Relaxed surfaces of SbNMg3 (Pm-3m)

Miller indices refer to the conventional cell with roughly a = 4.3 Å. A slab's termination, or an adsorbate's site, needn't be the most stable one. Unless it was free, the lattice is the bulk crystal's, which may come from another functional.

A (100) slab (12 Mg, 4 N and 4 Sb atoms), relaxed in r2SCAN with the first 10 atoms held:
20
Lattice="4.344 0 0 0 4.344 0 0 0 29.5239" pbc="T T F"
Sb 0 0 11.504
Mg 2.172 2.172 11.504
Mg 2.172 0 13.676
Mg 0 2.172 13.676
N 2.172 2.172 13.676
Sb 0 0 15.848
Mg 2.172 2.172 15.848
Mg 2.172 0 18.02
Mg 0 2.172 18.02
N 2.172 2.172 18.02
Sb 0 0 6.994
Mg 2.172 2.172 7.213
Mg 2.172 0 9.269
Mg 0 2.172 9.269
N 2.172 2.172 9.36
Mg 2.172 2.172 20.173
Sb 0 0 20.255
Mg 2.172 0 22.362
Mg 0 2.172 22.362
N 2.172 2.172 22.359

A (110) slab (30 Mg, 10 N and 10 Sb atoms), relaxed in r2SCAN:
50
Lattice="6.1433 0 0 0 8.6879 0 0 0 29.6782" pbc="T T F"
Mg 1.415 2.172 7.586
Mg 4.729 6.516 7.586
Sb 0 0 8.417
Sb 0 4.344 8.417
Mg 3.072 0 8.798
N 2.956 2.172 8.846
Mg 3.072 4.344 8.798
N 3.187 6.516 8.846
Mg 4.761 2.172 9.954
Mg 1.383 6.516 9.954
Mg 1.656 2.172 10.447
Mg 4.488 6.516 10.447
Mg 0 0 11.728
N 0.003 2.172 11.73
Mg 0 4.344 11.728
N 6.141 6.516 11.73
Sb 3.072 0 11.802
Sb 3.072 4.344 11.802
Mg 4.564 2.172 13.247
Mg 1.579 6.516 13.247
Mg 1.503 2.172 13.351
Mg 4.64 6.516 13.351
Sb 0 0 14.839
Mg 3.072 0 14.839
N 3.059 2.172 14.839
Sb 0 4.344 14.839
Mg 3.072 4.344 14.839
N 3.084 6.516 14.839
Mg 1.503 2.172 16.327
Mg 4.64 6.516 16.327
Mg 4.564 2.172 16.431
Mg 1.579 6.516 16.431
Sb 3.072 0 17.876
N 0.003 2.172 17.949
Sb 3.072 4.344 17.876
N 6.141 6.516 17.949
Mg 0 0 17.95
Mg 0 4.344 17.95
Mg 1.656 2.172 19.231
Mg 4.488 6.516 19.231
Mg 4.761 2.172 19.724
Mg 1.383 6.516 19.724
N 2.956 2.172 20.832
N 3.187 6.516 20.832
Mg 3.072 0 20.881
Mg 3.072 4.344 20.881
Sb 0 0 21.261
Sb 0 4.344 21.261
Mg 1.415 2.172 22.092
Mg 4.729 6.516 22.092

A (210) slab (36 Mg, 12 N and 12 Sb atoms), relaxed in r2SCAN:
60
Lattice="8.6879 0 0 0 9.7134 0 0 0 25.9761" pbc="T T F"
Sb 0.014 5.765 7.081
Mg 2.177 0.863 7.51
Mg 8.393 8.558 7.852
Mg 6.787 3.907 8.188
Mg 1.961 4.005 8.219
Mg 4.455 8.856 8.211
N 2.346 8.764 8.275
Sb 4.375 2.348 8.397
N 6.424 8.581 8.37
Sb 0.021 1.883 8.974
Mg 1.993 6.863 9.009
Mg 6.616 6.756 9.162
Mg 6.621 0.051 9.994
Mg 4.324 4.838 10.144
N 2.198 4.933 10.1
N 6.481 4.856 10.106
Mg 0.016 4.959 10.107
Mg 2.087 9.584 10.186
Mg 2.175 2.903 10.961
Mg 6.521 2.95 11.05
Sb 4.331 7.733 11.096
Sb 0.013 7.775 11.151
N 6.497 1.022 11.896
Mg 4.353 0.939 11.997
Mg 0.004 0.991 11.984
N 2.206 0.995 11.964
Mg 2.179 5.877 12.041
Mg 6.51 5.832 12.071
Mg 6.519 8.75 12.912
Sb 0.003 3.899 12.965
Sb 4.347 3.872 13.011
Mg 2.175 8.734 13.064
Mg 2.166 1.938 13.905
Mg 6.523 1.894 13.935
Mg 0.009 6.832 13.979
Mg 4.348 6.78 13.992
N 6.55 6.776 14.012
N 2.153 6.749 14.08
Sb 4.357 9.709 14.825
Sb 8.675 0.037 14.88
Mg 2.177 4.821 14.926
Mg 6.519 4.868 15.015
Mg 8.668 2.932 15.832
Mg 6.431 7.9 15.79
Mg 4.36 2.812 15.869
N 6.542 2.838 15.876
N 2.137 2.914 15.87
Mg 2.277 7.72 15.982
Mg 2.272 1.014 16.814
Mg 6.337 0.908 16.967
Sb 4.365 5.887 17.002
Sb 0.031 5.423 17.579
N 2.08 8.903 17.606
N 6.69 8.72 17.701
Mg 6.305 3.765 17.757
Mg 2.443 3.864 17.788
Mg 0.111 8.628 17.765
Mg 4.049 8.926 18.124
Mg 6.521 6.908 18.466
Sb 4.358 2.006 18.895

A (310) slab (48 Mg, 16 N and 16 Sb atoms), relaxed in r2SCAN:
80
Lattice="8.6879 0 0 0 13.7368 0 0 0 25.3095" pbc="T T F"
Mg 2.172 7.064 7.442
Mg 2.172 0.432 7.47
Sb 4.367 5.475 7.726
Sb 8.664 5.475 7.726
N 2.172 12.206 7.932
Mg 4.485 12.329 7.941
Mg 8.547 12.329 7.941
N 6.516 12.02 8.049
Mg 6.516 3.509 8.48
Mg 2.172 3.75 8.555
Mg 2.172 10.297 8.728
Sb 4.345 1.438 8.896
Sb 8.687 1.438 8.896
Mg 6.516 10.211 8.881
N 2.172 8.26 9.15
Mg 4.406 8.049 9.288
Mg 8.626 8.049 9.288
N 6.516 8.268 9.442
Mg 6.516 6.167 9.576
Mg 6.516 13.208 9.761
Mg 2.172 12.919 10.004
Mg 2.172 6.174 10.086
Mg 4.346 4.211 10.528
N 6.516 4.166 10.515
Mg 8.686 4.211 10.528
N 2.172 4.127 10.664
Sb 0.05 10.931 10.676
Sb 4.294 10.931 10.676
Mg 2.172 2.047 11.062
Mg 6.516 2.15 11.24
Mg 2.172 8.932 11.393
Mg 6.516 8.763 11.461
Mg 4.351 0.044 11.847
Mg 8.681 0.044 11.847
N 6.516 0.051 11.809
N 2.172 0.029 11.902
Sb 0.044 6.873 12.066
Sb 4.3 6.873 12.066
Mg 6.516 11.671 12.538
Mg 6.516 4.93 12.56
Mg 2.172 4.686 12.749
Mg 2.172 11.681 12.772
Sb 4.388 2.743 13.243
Sb 8.644 2.743 13.243
N 6.516 9.587 13.408
Mg 0.007 9.572 13.463
N 2.172 9.565 13.501
Mg 4.337 9.572 13.463
Mg 2.172 0.853 13.848
Mg 6.516 0.684 13.917
Mg 2.172 7.466 14.069
Mg 6.516 7.569 14.247
N 6.516 5.488 14.645
Sb 4.394 12.422 14.634
Sb 8.638 12.422 14.634
Mg 0.002 5.405 14.781
N 2.172 5.45 14.795
Mg 4.342 5.405 14.781
Mg 6.516 3.442 15.223
Mg 6.516 10.433 15.305
Mg 2.172 10.144 15.548
Mg 2.172 3.449 15.734
N 2.172 1.348 15.868
Mg 0.062 1.566 16.022
Mg 4.282 1.566 16.022
N 6.516 1.355 16.16
Sb 0.001 8.178 16.413
Sb 4.343 8.178 16.413
Mg 2.172 13.142 16.429
Mg 6.516 13.055 16.581
Mg 6.516 5.865 16.755
Mg 2.172 6.107 16.83
N 2.172 11.333 17.26
Mg 0.141 11.024 17.368
Mg 4.203 11.024 17.368
N 6.516 11.146 17.377
Sb 0.023 4.141 17.583
Sb 4.321 4.141 17.583
Mg 6.516 9.184 17.84
Mg 6.516 2.552 17.868

A (100) slab (48 Mg, 16 N and 16 Sb atoms), relaxed in r2SCAN:
80
Lattice="6.1433 0 0 0 12.2866 0 0 0 31.6959" pbc="T T F"
Sb 3.072 3.167 7.026
Sb 0 12.191 7.026
Mg 3.072 0.297 7.192
Mg 0 2.775 7.192
Mg 1.659 4.571 9.219
Mg 4.484 4.571 9.219
Mg 1.413 10.787 9.219
Mg 4.73 10.787 9.219
Mg 1.536 1.536 9.306
Mg 4.607 1.536 9.306
N 0 3.161 9.288
N 3.072 12.197 9.288
N 3.072 6.224 9.442
N 0 9.134 9.442
Mg 1.536 7.679 9.522
Mg 4.607 7.679 9.522
Sb 0 0.026 11.51
Sb 3.072 3.046 11.51
Mg 0 3.129 11.47
Sb 0 6.107 11.483
Sb 3.072 9.251 11.483
Mg 3.072 12.229 11.47
Mg 3.072 6.087 11.559
Mg 0 9.271 11.559
Mg 1.536 1.536 13.644
Mg 4.607 1.536 13.644
N 3.072 0.003 13.676
N 0 3.069 13.676
Mg 1.538 4.586 13.697
Mg 4.605 4.586 13.697
N 3.072 6.132 13.689
Mg 1.536 7.679 13.664
Mg 4.607 7.679 13.664
N 0 9.227 13.689
Mg 1.534 10.772 13.697
Mg 4.61 10.772 13.697
Mg 3.072 0.018 15.843
Mg 0 3.054 15.843
Sb 0 6.147 15.83
Sb 3.072 9.211 15.83
Sb 0 0.004 15.866
Sb 3.072 3.068 15.866
Mg 3.072 6.161 15.853
Mg 0 9.197 15.853
Mg 1.536 1.536 18.031
Mg 4.607 1.536 18.031
N 0 3.083 18.007
Mg 1.534 4.629 17.999
Mg 4.61 4.629 17.999
N 3.072 6.146 18.02
N 0 9.212 18.02
Mg 1.538 10.73 17.999
Mg 4.605 10.73 17.999
N 3.072 12.275 18.007
Mg 1.536 7.679 18.052
Mg 4.607 7.679 18.052
Mg 0 3.128 20.137
Mg 3.072 12.23 20.137
Sb 3.072 3.108 20.213
Mg 3.072 6.086 20.225
Sb 0 6.169 20.186
Sb 3.072 9.189 20.186
Mg 0 9.272 20.225
Sb 0 12.251 20.213
Mg 1.536 1.536 22.174
Mg 4.607 1.536 22.174
N 3.072 0.081 22.253
N 0 2.991 22.253
N 3.072 6.054 22.408
Mg 1.536 7.679 22.389
Mg 4.607 7.679 22.389
N 0 9.305 22.408
Mg 1.413 4.643 22.477
Mg 4.73 4.643 22.477
Mg 1.659 10.715 22.477
Mg 4.484 10.715 22.477
Mg 3.072 6.44 24.504
Mg 0 8.918 24.504
Sb 0 6.048 24.67
Sb 3.072 9.31 24.67
